Relaxed point defects in MgCuInTe3 (I-42d)

Each is one defect in a periodic cell, named by the atoms that it adds and removes. Nearby atoms may have rearranged, and its site needn't be the most stable one. Unless it was free, the lattice is the bulk crystal's, which may come from another functional.

One Te vacancy (Cu16In16Mg16Te47, charge +2), loosely relaxed in r2SCAN:
95
Lattice="0 12.6106 0 12.6106 6.3053 0 3.1526 -3.1526 -18.99" pbc="T T T"
Te 10.933 1.484 -17.352
Te 4.584 7.721 -17.368
Te 8.023 11.146 -17.355
Te 14.282 11.12 -17.361
Te 4.66 1.459 -17.349
Te 14.264 4.778 -17.342
Te 7.968 4.851 -17.334
Te 10.931 7.781 -17.329
In 6.734 8.997 -16.211
Cu 2.706 0.41 -16.145
In 6.269 3.199 -15.82
In 12.567 3.151 -15.779
Cu 3.138 6.252 -15.789
Cu 9.445 6.321 -15.767
In 12.599 9.477 -15.818
Cu 9.531 12.589 -15.795
Te 8.127 1.609 -14.345
Te 14.34 14.132 -14.295
Te 4.518 4.737 -14.244
Te 10.82 4.735 -14.245
Te 14.343 7.931 -14.197
Te 10.851 11.039 -14.245
Te 8.126 7.858 -14.144
Cu 9.449 3.144 -12.726
Cu 3.142 3.21 -12.709
In 6.277 6.262 -12.662
In 12.569 6.308 -12.698
Cu 9.539 9.487 -12.692
In 12.601 12.588 -12.66
In 6.753 0.478 -12.25
Cu 2.702 9.044 -12.345
Te 10.932 14.29 -11.157
Te 4.588 1.743 -11.116
Te 7.972 4.605 -11.148
Te 14.27 4.674 -11.143
Te 4.66 8.001 -11.141
Te 10.929 7.975 -11.129
Te 8.038 10.925 -11.12
Te 14.287 10.94 -11.122
Mg 3.154 6.326 -9.457
Mg 9.449 6.29 -9.466
Mg 12.616 9.446 -9.461
Mg 12.599 15.778 -9.471
Mg 3.178 -0.029 -9.428
Mg 6.292 3.215 -9.4
Mg 6.297 9.487 -9.431
Mg 9.536 12.612 -9.407
Te 1.484 1.463 -7.825
Te 11.121 4.823 -7.815
Te 4.804 4.856 -7.781
Te 1.464 7.796 -7.825
Te 7.779 7.787 -7.835
Te 4.835 11.129 -7.78
Te 11.162 11.103 -7.782
Te 7.785 14.089 -7.834
In 3.141 3.139 -6.268
Cu 6.318 6.321 -6.254
Cu 12.609 6.295 -6.268
In 3.137 9.441 -6.262
In 9.448 9.442 -6.268
Cu 6.329 12.621 -6.256
Cu 12.628 12.613 -6.255
In 9.451 15.762 -6.271
Te 4.742 1.379 -4.75
Te 11.032 7.669 -4.75
Te 11.035 13.983 -4.757
Te 1.578 4.923 -4.742
Te 7.884 4.936 -4.745
Te 4.732 7.681 -4.741
Te 1.573 11.231 -4.747
Te 7.886 11.232 -4.742
Cu 3.172 12.598 -3.253
In 6.302 3.165 -3.221
Cu 3.162 6.292 -3.238
Cu 9.459 6.306 -3.229
In 6.3 9.464 -3.215
In 12.588 9.463 -3.228
Cu 9.472 12.604 -3.242
In 12.592 15.769 -3.227
Te 1.678 1.472 -1.715
Te 4.627 4.823 -1.663
Te 1.65 7.757 -1.71
Te 7.97 7.781 -1.682
Te 4.629 11.138 -1.662
Te 10.918 11.116 -1.671
Te 8.011 14.112 -1.706
Te 10.937 17.442 -1.669
Mg 0.014 0.026 -0.07
Mg 3.139 3.123 -0.07
Mg 3.143 9.4 -0.093
Mg 6.373 12.614 -0.079
Mg 6.297 6.317 -0.027
Mg 9.442 9.44 -0.026
Mg 12.607 12.588 -0.041
Mg 9.463 15.77 -0.028

One Te vacancy (Cu16In16Mg16Te47, charge -2), relaxed in r2SCAN:
95
Lattice="0 12.6106 0 12.6106 6.3053 0 3.1526 -3.1526 -18.99" pbc="T T T"
Mg 3.198 3.139 -18.978
Mg 9.473 3.13 -18.966
Mg 6.295 6.303 -18.971
Mg 12.645 6.29 -18.978
Mg 6.415 -0.082 -18.935
Mg 9.417 9.504 -18.905
Te 4.669 7.755 -17.369
Te 4.732 1.495 -17.34
Te 10.97 1.463 -17.32
Te 7.998 4.819 -17.341
Te 14.327 4.786 -17.331
Te 10.965 7.768 -17.338
Te 14.299 11.11 -17.336
Te 7.937 11.063 -17.223
Cu 2.815 0.402 -16.106
In 12.614 3.148 -15.758
Cu 3.237 6.269 -15.835
Cu 9.47 6.313 -15.771
In 12.587 9.48 -15.784
Cu 9.409 12.648 -15.774
In 6.425 3.126 -15.696
In 5.783 9.785 -15.306
Te 8.082 7.913 -14.328
Te 10.806 11.034 -14.252
Te 14.399 14.113 -14.288
Te 8.056 1.519 -14.153
Te 4.579 4.732 -14.247
Te 10.84 4.729 -14.247
Te 14.395 7.955 -14.194
In 5.721 -0.32 -13.147
In 6.426 6.325 -12.785
Cu 3.227 3.202 -12.662
Cu 9.446 3.152 -12.735
In 12.611 6.305 -12.725
Cu 9.422 9.428 -12.725
In 12.578 12.594 -12.703
Cu 2.821 9.072 -12.377
Te 7.924 11.002 -11.277
Te 10.968 7.996 -11.166
Te 14.29 10.97 -11.152
Te 10.951 14.309 -11.154
Te 4.642 1.74 -11.089
Te 7.998 4.636 -11.137
Te 14.321 4.673 -11.143
Te 4.734 7.965 -11.145
Mg 9.405 12.563 -9.595
Mg 3.213 0.091 -9.488
Mg 6.294 3.167 -9.499
Mg 3.197 6.322 -9.51
Mg 9.481 6.32 -9.517
Mg 6.421 9.536 -9.55
Mg 12.633 9.466 -9.498
Mg 12.635 15.771 -9.506
Te 11.129 11.152 -7.855
Te 1.467 1.477 -7.802
Te 11.144 4.824 -7.827
Te 4.846 4.854 -7.8
Te 1.504 7.791 -7.831
Te 7.801 7.794 -7.835
Te 4.854 11.13 -7.842
Te 7.796 14.078 -7.848
In 3.173 3.15 -6.302
Cu 6.331 6.325 -6.26
Cu 12.612 6.291 -6.251
In 3.188 9.466 -6.298
In 9.48 9.465 -6.309
Cu 6.326 12.604 -6.277
Cu 12.621 12.602 -6.287
In 9.461 15.742 -6.311
Te 1.587 4.915 -4.756
Te 7.891 4.909 -4.753
Te 11.053 13.99 -4.751
Te 4.75 1.378 -4.749
Te 4.756 7.698 -4.737
Te 11.039 7.69 -4.742
Te 1.593 11.219 -4.74
Te 7.901 11.223 -4.744
In 6.324 3.141 -3.184
Cu 3.177 6.289 -3.243
Cu 9.451 6.307 -3.237
In 12.639 9.445 -3.189
In 6.314 9.476 -3.172
Cu 3.172 12.609 -3.22
Cu 9.475 12.61 -3.225
In 12.629 15.749 -3.186
Te 1.701 1.477 -1.655
Te 4.64 4.814 -1.664
Te 1.707 7.76 -1.684
Te 7.992 7.777 -1.656
Te 10.959 11.127 -1.662
Te 7.989 14.067 -1.651
Te 10.933 17.438 -1.688
Te 4.646 11.141 -1.646
Mg 0.067 12.523 0.002
Mg 9.481 15.755 0

One Te vacancy (Cu16In16Mg16Te47, charge +1, atomic moments summing to 0.5 μB), relaxed in r2SCAN:
95
Lattice="0 12.6106 0 12.6106 6.3053 0 3.1526 -3.1526 -18.99" pbc="T T T"
Te 4.67 1.46 -17.36
Te 10.946 1.474 -17.35
Te 14.28 4.776 -17.356
Te 14.297 11.117 -17.354
Te 7.985 4.826 -17.35
Te 4.654 7.797 -17.308
Te 10.939 7.76 -17.336
Te 7.968 11.098 -17.31
Cu 2.73 0.397 -16.149
In 6.267 3.205 -15.824
In 12.579 3.153 -15.79
Cu 3.182 6.288 -15.832
Cu 9.458 6.291 -15.785
In 12.595 9.47 -15.834
Cu 9.497 12.559 -15.836
In 6.171 9.585 -15.609
Te 8.136 1.603 -14.358
Te 8.094 7.874 -14.264
Te 10.833 11.019 -14.257
Te 14.353 14.125 -14.303
Te 10.821 4.725 -14.244
Te 4.534 4.757 -14.248
Te 14.356 7.933 -14.212
Cu 9.496 9.408 -12.753
Cu 9.454 3.123 -12.727
Cu 3.166 3.214 -12.728
In 6.358 6.297 -12.719
In 12.58 6.309 -12.711
In 12.602 12.568 -12.695
Cu 2.753 9.049 -12.377
In 6.722 0.401 -12.328
Te 7.981 4.598 -11.153
Te 14.286 4.662 -11.159
Te 4.687 7.979 -11.158
Te 10.945 14.272 -11.166
Te 4.606 1.717 -11.148
Te 10.944 7.979 -11.137
Te 8.048 10.898 -11.147
Te 14.297 10.937 -11.137
Mg 3.165 6.325 -9.483
Mg 9.459 6.288 -9.488
Mg 12.628 9.446 -9.475
Mg 6.303 9.477 -9.454
Mg 12.61 15.767 -9.49
Mg 3.184 -0.027 -9.449
Mg 6.302 3.197 -9.43
Mg 9.526 12.6 -9.436
Te 1.493 1.463 -7.829
Te 4.807 4.844 -7.8
Te 11.132 4.817 -7.827
Te 1.472 7.786 -7.831
Te 7.785 7.779 -7.838
Te 4.841 11.126 -7.796
Te 11.161 11.102 -7.797
Te 7.79 14.08 -7.839
In 3.149 3.144 -6.269
Cu 6.314 6.308 -6.264
Cu 12.614 6.292 -6.276
In 3.142 9.443 -6.27
In 9.456 9.44 -6.275
Cu 6.327 12.615 -6.258
Cu 12.623 12.608 -6.258
In 9.461 15.756 -6.278
Te 7.884 4.922 -4.752
Te 11.042 7.669 -4.751
Te 4.739 1.374 -4.749
Te 1.577 4.924 -4.741
Te 4.735 7.678 -4.747
Te 1.573 11.228 -4.749
Te 7.889 11.223 -4.747
Te 11.036 13.98 -4.749
In 6.31 3.151 -3.205
Cu 3.154 6.306 -3.231
Cu 9.46 6.3 -3.237
In 6.298 9.462 -3.205
In 12.607 9.45 -3.21
Cu 3.152 12.611 -3.241
Cu 9.454 12.612 -3.23
In 12.606 15.76 -3.207
Te 1.676 1.473 -1.681
Te 4.624 4.82 -1.679
Te 1.687 7.792 -1.677
Te 7.977 7.777 -1.686
Te 4.624 11.135 -1.679
Te 10.93 11.124 -1.679
Te 7.973 14.078 -1.67
Te 10.932 17.435 -1.679
Mg 3.202 3.098 -0.026
Mg 0.014 6.292 -0.041
Mg 6.305 6.293 -0.031
Mg 9.459 9.44 -0.027
Mg 3.148 9.481 -0.005
Mg 0.041 12.561 -0.027
Mg 6.292 12.601 0.001
Mg 9.468 15.749 -0.027

One Te vacancy (Cu16In16Mg16Te47, charge -1, atomic moments summing to 0.6 μB), relaxed in r2SCAN:
95
Lattice="0 12.6106 0 12.6106 6.3053 0 3.1526 -3.1526 -18.99" pbc="T T T"
Mg 6.379 -0.057 -18.963
Mg 9.464 3.147 -18.985
Mg 3.22 9.403 -18.961
Mg 6.27 6.385 -18.908
Mg 9.427 9.484 -18.934
Te 4.696 1.487 -17.338
Te 10.961 1.477 -17.334
Te 7.976 4.83 -17.343
Te 14.287 4.795 -17.335
Te 10.956 7.778 -17.33
Te 7.961 11.104 -17.256
Te 14.313 11.136 -17.337
Te 4.703 7.897 -17.215
Cu 2.762 0.41 -16.119
In 12.584 3.156 -15.767
Cu 3.23 6.301 -15.823
Cu 9.448 6.312 -15.788
In 12.592 9.499 -15.798
Cu 9.435 12.648 -15.775
In 6.376 3.145 -15.73
In 6.062 9.856 -15.313
Te 10.809 4.726 -14.25
Te 8.084 7.909 -14.286
Te 14.363 14.121 -14.29
Te 8.069 1.545 -14.2
Te 4.557 4.734 -14.243
Te 14.36 7.953 -14.197
Te 10.813 11.039 -14.248
In 6.037 12.21 -13.166
In 6.384 6.312 -12.753
Cu 3.231 3.165 -12.666
Cu 9.439 3.152 -12.712
In 12.579 6.302 -12.718
Cu 9.441 9.438 -12.716
In 12.593 12.575 -12.683
Cu 2.766 9.05 -12.361
Te 4.696 1.571 -11.262
Te 7.957 10.97 -11.229
Te 10.95 14.297 -11.159
Te 7.977 4.626 -11.135
Te 14.287 4.665 -11.149
Te 4.703 7.97 -11.146
Te 10.957 7.987 -11.149
Te 14.311 10.935 -11.145
Mg 6.269 3.073 -9.574
Mg 9.425 12.587 -9.556
Mg 3.221 0.056 -9.519
Mg 3.191 6.306 -9.49
Mg 9.468 6.309 -9.498
Mg 6.384 9.512 -9.52
Mg 12.631 9.456 -9.485
Mg 12.626 15.758 -9.491
Te 1.501 1.472 -7.825
Te 4.861 4.792 -7.849
Te 11.145 4.823 -7.826
Te 1.497 7.777 -7.827
Te 7.788 7.784 -7.828
Te 4.845 11.13 -7.835
Te 11.128 11.14 -7.846
Te 7.786 14.079 -7.848
In 3.173 3.156 -6.291
Cu 6.314 6.289 -6.277
Cu 12.631 6.297 -6.266
In 3.177 9.459 -6.294
In 9.466 9.459 -6.3
Cu 6.322 12.604 -6.272
Cu 12.608 12.602 -6.278
In 9.455 15.75 -6.309
Te 11.05 7.689 -4.754
Te 4.747 1.379 -4.744
Te 1.585 4.929 -4.748
Te 7.896 4.915 -4.748
Te 4.746 7.681 -4.748
Te 1.595 11.222 -4.745
Te 7.891 11.222 -4.74
Te 11.041 13.993 -4.748
In 6.321 3.148 -3.187
Cu 3.159 6.313 -3.223
Cu 9.475 6.305 -3.234
In 6.304 9.461 -3.183
In 12.633 9.45 -3.197
Cu 3.17 12.61 -3.221
Cu 9.465 12.613 -3.224
In 12.626 15.758 -3.195
Te 1.692 1.476 -1.658
Te 4.632 4.822 -1.665
Te 7.997 7.778 -1.666
Te 10.957 11.136 -1.668
Te 10.958 17.447 -1.665
Te 1.712 7.815 -1.646
Te 4.636 11.138 -1.647
Te 7.988 14.076 -1.647
Mg 0.037 6.307 -0.006
Mg 9.475 9.459 -0.005
Mg 9.482 15.767 -0.007

One Mg vacancy (Cu16In16Mg15Te48, charge -2), relaxed in r2SCAN:
95
Lattice="0 12.6106 0 12.6106 6.3053 0 3.1526 -3.1526 -18.99" pbc="T T T"
Mg 6.305 -0.002 -18.98
Mg 9.399 3.24 -18.921
Mg 3.217 9.37 -18.922
Te 7.85 4.948 -17.443
Te 4.759 7.659 -17.44
Te 4.644 1.502 -17.326
Te 10.926 1.485 -17.34
Te 14.3 4.82 -17.341
Te 10.913 7.774 -17.341
Te 7.972 11.11 -17.328
Te 14.305 11.134 -17.342
In 6.382 3.229 -15.882
In 6.223 9.384 -15.887
Cu 3.164 0.007 -15.784
In 12.61 3.155 -15.808
Cu 9.385 6.244 -15.84
Cu 3.212 6.367 -15.841
In 12.607 9.458 -15.847
Cu 9.443 12.61 -15.785
Te 8.071 1.589 -14.262
Te 4.543 4.726 -14.28
Te 10.82 4.735 -14.278
Te 8.066 7.894 -14.281
Te 14.375 7.888 -14.264
Te 4.541 11.028 -14.264
Te 10.845 11.035 -14.263
Te 14.403 14.19 -14.276
Cu 3.166 3.162 -12.751
Cu 9.445 9.458 -12.75
In 6.307 0.001 -12.735
Cu 9.457 3.161 -12.74
In 6.306 6.308 -12.75
In 12.605 6.297 -12.733
Cu 3.154 9.465 -12.737
In 12.622 12.623 -12.732
Te 4.634 1.673 -11.17
Te 7.973 4.637 -11.167
Te 14.281 4.632 -11.16
Te 4.638 7.978 -11.169
Te 10.937 7.981 -11.173
Te 7.977 10.938 -11.165
Te 14.287 10.936 -11.171
Te 10.942 14.292 -11.166
Mg 3.16 0.001 -9.493
Mg 6.303 3.155 -9.501
Mg 3.158 6.306 -9.497
Mg 9.459 6.306 -9.498
Mg 6.305 9.456 -9.496
Mg 12.615 9.455 -9.5
Mg 9.46 12.611 -9.496
Mg 12.614 15.76 -9.485
Te 1.484 1.483 -7.822
Te 4.82 4.815 -7.821
Te 11.128 4.822 -7.821
Te 1.485 7.782 -7.821
Te 7.784 7.784 -7.823
Te 4.825 11.122 -7.824
Te 11.133 11.123 -7.827
Te 7.781 14.093 -7.829
Cu 6.292 6.307 -6.256
Cu 12.625 6.29 -6.253
In 9.451 9.462 -6.256
Cu 6.303 12.607 -6.256
Cu 12.617 12.597 -6.253
In 9.46 15.752 -6.255
In 3.151 3.152 -6.241
In 3.154 9.454 -6.243
Te 4.73 1.367 -4.717
Te 1.578 4.934 -4.707
Te 7.872 4.922 -4.733
Te 4.738 7.692 -4.719
Te 11.045 7.685 -4.737
Te 1.573 11.217 -4.716
Te 7.87 11.221 -4.727
Te 11.051 13.994 -4.732
In 6.292 3.157 -3.157
Cu 9.459 6.307 -3.211
Cu 3.094 6.377 -3.158
In 12.621 9.45 -3.156
Cu 3.224 12.535 -3.162
Cu 9.462 12.61 -3.222
In 6.226 9.533 -3.107
In 12.69 15.685 -3.107
Te 1.686 1.454 -1.654
Te 7.963 7.788 -1.669
Te 10.958 17.435 -1.672
Te 4.624 4.848 -1.646
Te 10.947 11.146 -1.644
Te 7.976 14.075 -1.648
Te 1.807 7.914 -1.546
Te 4.506 11.001 -1.545
Mg 0.094 6.365 -0.07
Mg 6.219 12.549 -0.072
Mg 9.449 9.449 -0.006
Mg 9.474 15.772 -0.008

One In vacancy (Cu16In15Mg16Te48, charge -3), relaxed in r2SCAN:
95
Lattice="0 12.6106 0 12.6106 6.3053 0 3.1526 -3.1526 -18.99" pbc="T T T"
Te 4.631 1.483 -17.337
Te 10.938 1.472 -17.328
Te 7.98 4.828 -17.342
Te 14.288 4.825 -17.327
Te 4.635 7.781 -17.343
Te 10.937 7.784 -17.338
Te 7.976 11.121 -17.337
Te 14.287 11.129 -17.331
Cu 3.163 -0.003 -15.764
In 12.613 3.148 -15.783
In 6.304 3.161 -15.793
Cu 3.149 6.318 -15.769
Cu 9.456 6.304 -15.773
In 6.3 9.453 -15.788
In 12.612 9.453 -15.789
Cu 9.449 12.605 -15.769
Te 8.071 1.576 -14.239
Te 4.543 4.745 -14.24
Te 10.853 4.742 -14.237
Te 8.07 7.875 -14.234
Te 14.378 7.874 -14.236
Te 4.541 11.033 -14.229
Te 10.847 11.041 -14.238
Te 14.383 14.193 -14.225
Cu 3.154 3.162 -12.726
Cu 9.463 3.16 -12.719
Cu 3.16 9.464 -12.673
Cu 9.456 9.465 -12.717
In 6.311 12.609 -12.652
In 12.612 12.616 -12.65
In 6.282 6.333 -12.632
In 12.638 6.282 -12.633
Te 4.617 1.677 -11.159
Te 10.937 7.985 -11.15
Te 14.301 10.938 -11.151
Te 7.981 4.628 -11.147
Te 14.297 4.626 -11.103
Te 4.625 7.99 -11.099
Te 7.977 10.92 -11.138
Te 10.944 14.31 -11.141
Mg 6.3 3.136 -9.466
Mg 12.619 9.471 -9.465
Mg 9.462 12.614 -9.47
Mg 3.27 -0.062 -9.38
Mg 9.462 6.306 -9.446
Mg 3.042 6.375 -9.377
Mg 6.216 9.581 -9.366
Mg 12.705 15.644 -9.366
Te 1.482 1.481 -7.841
Te 4.825 4.821 -7.844
Te 11.165 4.828 -7.837
Te 7.754 7.784 -7.84
Te 11.13 11.133 -7.813
Te 7.791 14.091 -7.811
Te 1.603 7.886 -7.697
Te 4.704 11.035 -7.698
In 3.152 3.155 -6.292
In 9.421 9.459 -6.287
Cu 6.259 12.549 -6.342
Cu 12.656 12.675 -6.345
In 9.498 15.764 -6.281
Cu 6.234 6.345 -6.206
Cu 12.684 6.259 -6.2
Te 4.592 7.803 -4.92
Te 1.727 11.113 -4.919
Te 4.724 1.362 -4.76
Te 7.879 4.937 -4.773
Te 1.583 4.952 -4.757
Te 11.038 7.677 -4.775
Te 7.854 11.222 -4.741
Te 11.065 13.999 -4.738
In 6.285 3.162 -3.256
Cu 3.246 6.366 -3.311
In 6.199 9.334 -3.347
In 12.633 9.453 -3.259
Cu 3.071 12.557 -3.309
Cu 9.456 12.613 -3.254
In 12.723 15.888 -3.348
Cu 9.458 6.308 -3.238
Te 1.682 1.474 -1.679
Te 4.626 4.832 -1.676
Te 1.676 7.798 -1.71
Te 7.975 7.802 -1.678
Te 4.635 11.117 -1.71
Te 10.947 11.125 -1.679
Te 7.969 14.099 -1.678
Te 10.945 17.421 -1.681
Mg 0.023 6.33 -0.057
Mg 3.156 9.458 -0.068
Mg 6.285 12.585 -0.058
Mg 3.154 3.151 -0.034
Mg 6.32 6.306 -0.042
Mg 12.602 6.302 -0.045
Mg 9.46 9.452 -0.035
Mg 9.467 15.766 -0.037

One In vacancy (Cu16In15Mg16Te48, charge -2, atomic moments summing to 0.7 μB), relaxed in r2SCAN:
95
Lattice="0 12.6106 0 12.6106 6.3053 0 3.1526 -3.1526 -18.99" pbc="T T T"
Te 4.633 1.48 -17.336
Te 10.941 1.474 -17.335
Te 7.981 4.827 -17.339
Te 14.288 4.826 -17.335
Te 4.634 7.782 -17.342
Te 10.937 7.784 -17.336
Te 7.979 11.127 -17.338
Te 14.286 11.127 -17.327
Cu 3.159 -0.003 -15.765
In 12.615 3.15 -15.781
In 6.306 3.158 -15.786
Cu 3.151 6.317 -15.767
Cu 9.457 6.305 -15.769
In 6.298 9.458 -15.785
In 12.611 9.452 -15.78
Cu 9.455 12.609 -15.772
Te 8.079 1.576 -14.238
Te 4.542 4.744 -14.238
Te 10.854 4.741 -14.238
Te 8.068 7.876 -14.237
Te 14.381 7.874 -14.234
Te 4.537 11.036 -14.23
Te 10.843 11.042 -14.239
Te 14.387 14.193 -14.226
Cu 3.154 3.162 -12.723
Cu 9.47 3.16 -12.718
Cu 3.161 9.465 -12.674
Cu 9.451 9.466 -12.718
In 6.311 12.611 -12.66
In 12.612 12.614 -12.658
In 6.281 6.336 -12.639
In 12.64 6.28 -12.638
Te 4.614 1.672 -11.156
Te 7.979 4.628 -11.154
Te 10.94 7.988 -11.156
Te 14.298 4.624 -11.101
Te 4.624 7.992 -11.099
Te 7.973 10.921 -11.139
Te 14.304 10.944 -11.149
Te 10.948 14.309 -11.14
Mg 6.295 3.142 -9.483
Mg 9.462 6.307 -9.473
Mg 12.623 9.468 -9.48
Mg 9.462 12.613 -9.483
Mg 3.286 -0.082 -9.385
Mg 3.028 6.395 -9.385
Mg 6.207 9.591 -9.379
Mg 12.716 15.632 -9.377
Te 1.493 1.474 -7.847
Te 4.814 4.828 -7.848
Te 11.16 4.823 -7.847
Te 7.759 7.788 -7.849
Te 11.139 11.134 -7.816
Te 7.78 14.089 -7.819
Te 1.614 7.905 -7.661
Te 4.699 11.014 -7.664
In 3.15 3.155 -6.298
In 9.437 9.453 -6.308
Cu 6.264 12.541 -6.344
Cu 12.653 12.686 -6.346
In 9.479 15.767 -6.307
Cu 6.248 6.343 -6.241
Cu 12.675 6.257 -6.236
Te 4.61 7.772 -4.885
Te 1.709 11.139 -4.883
Te 4.732 1.364 -4.764
Te 1.569 4.947 -4.762
Te 7.866 4.946 -4.767
Te 11.052 7.664 -4.769
Te 7.869 11.216 -4.748
Te 11.046 14.004 -4.748
Cu 3.215 6.366 -3.294
In 6.216 9.364 -3.327
Cu 3.088 12.563 -3.292
In 12.704 15.856 -3.331
In 6.283 3.156 -3.247
Cu 9.459 6.306 -3.236
In 12.631 9.455 -3.247
Cu 9.455 12.612 -3.25
Te 1.683 1.47 -1.683
Te 4.621 4.841 -1.687
Te 1.667 7.797 -1.697
Te 7.977 7.801 -1.692
Te 4.638 11.121 -1.703
Te 10.944 11.124 -1.684
Te 7.973 14.099 -1.682
Te 10.942 17.419 -1.695
Mg 3.154 3.154 -0.027
Mg 0.013 6.32 -0.038
Mg 6.319 6.31 -0.034
Mg 12.601 6.297 -0.037
Mg 3.156 9.458 -0.049
Mg 9.457 9.456 -0.027
Mg 6.294 12.594 -0.042
Mg 9.47 15.761 -0.027

One interstitial Te atom (Cu16In16Mg16Te49, charge -2), loosely relaxed in r2SCAN:
97
Lattice="0 12.6106 0 12.6106 6.3053 0 3.1526 -3.1526 -18.99" pbc="T T T"
Mg 3.163 2.891 -18.985
Mg 9.366 3.263 -18.986
Mg 6.11 6.298 -18.961
Mg 12.53 6.309 -18.975
Mg 9.482 9.374 -18.953
Mg 15.718 15.736 -18.964
Mg 12.633 12.538 -18.692
Te 15.197 11.68 -18.002
Te 4.718 1.307 -17.283
Te 10.853 1.646 -17.325
Te 14.276 4.847 -17.312
Te 7.829 4.861 -17.305
Te 10.781 7.636 -17.318
Te 8.139 11.222 -17.335
Te 4.758 8.012 -17.205
In 13.594 8.611 -16.949
Te 12.974 11.25 -16.042
In 6.184 3.172 -15.783
In 12.585 3.221 -15.765
Cu 3.184 -0.088 -15.666
Cu 9.352 6.239 -15.71
Cu 3.131 6.442 -15.683
In 6.48 9.619 -15.746
Cu 9.415 12.803 -15.695
Te 7.996 1.695 -14.196
Te 10.807 4.745 -14.192
Te 4.439 4.767 -14.223
Te 14.42 7.816 -14.189
Te 8.093 7.887 -14.187
Te 4.616 11.023 -14.157
Te 10.65 11.148 -14.164
Te 14.364 14.326 -14.155
Cu 3.113 3.158 -12.692
Cu 9.428 3.198 -12.657
In 6.251 6.337 -12.714
In 12.632 6.331 -12.718
In 12.503 12.662 -12.733
In 6.299 0.067 -12.644
Cu 3.171 9.521 -12.631
Cu 9.423 9.463 -12.643
Te 14.219 10.978 -11.181
Te 4.62 1.73 -11.096
Te 7.937 4.688 -11.129
Te 14.262 4.652 -11.092
Te 4.613 7.989 -11.098
Te 10.959 8.001 -11.131
Te 7.955 10.969 -11.099
Te 10.906 14.351 -11.088
Mg 3.142 0.026 -9.478
Mg 6.319 3.175 -9.462
Mg 3.108 6.292 -9.497
Mg 9.46 6.341 -9.498
Mg 6.282 9.482 -9.461
Mg 12.615 9.485 -9.479
Mg 9.46 12.637 -9.466
Mg 12.61 15.772 -9.458
Te 1.47 1.488 -7.803
Te 4.804 4.83 -7.822
Te 11.103 4.826 -7.825
Te 1.463 7.78 -7.801
Te 7.781 7.803 -7.822
Te 4.792 11.144 -7.798
Te 11.114 11.134 -7.801
Te 7.765 14.09 -7.797
In 3.173 3.131 -6.266
Cu 6.318 6.289 -6.292
Cu 12.607 6.274 -6.279
In 3.123 9.46 -6.257
In 9.436 9.468 -6.254
In 9.46 15.75 -6.266
Cu 6.277 12.612 -6.241
Cu 12.594 12.607 -6.245
Te 1.58 4.895 -4.769
Te 4.767 7.704 -4.782
Te 11.014 7.65 -4.785
Te 4.733 1.375 -4.689
Te 7.857 4.897 -4.749
Te 1.529 11.202 -4.715
Te 7.847 11.235 -4.72
Te 11.029 13.991 -4.72
Cu 3.222 6.267 -3.321
Cu 9.437 6.301 -3.256
In 12.608 9.404 -3.256
In 6.262 9.476 -3.152
Cu 3.12 12.588 -3.21
Cu 9.439 12.617 -3.21
In 6.358 3.118 -3.122
In 12.568 15.748 -3.088
Te 1.735 7.665 -1.768
Te 10.918 11.033 -1.765
Te 1.646 1.459 -1.656
Te 4.635 4.823 -1.68
Te 7.954 7.768 -1.7
Te 10.823 17.467 -1.652
Te 4.555 11.112 -1.625
Te 8.04 14.074 -1.566
Mg 3.225 3.087 -0.019
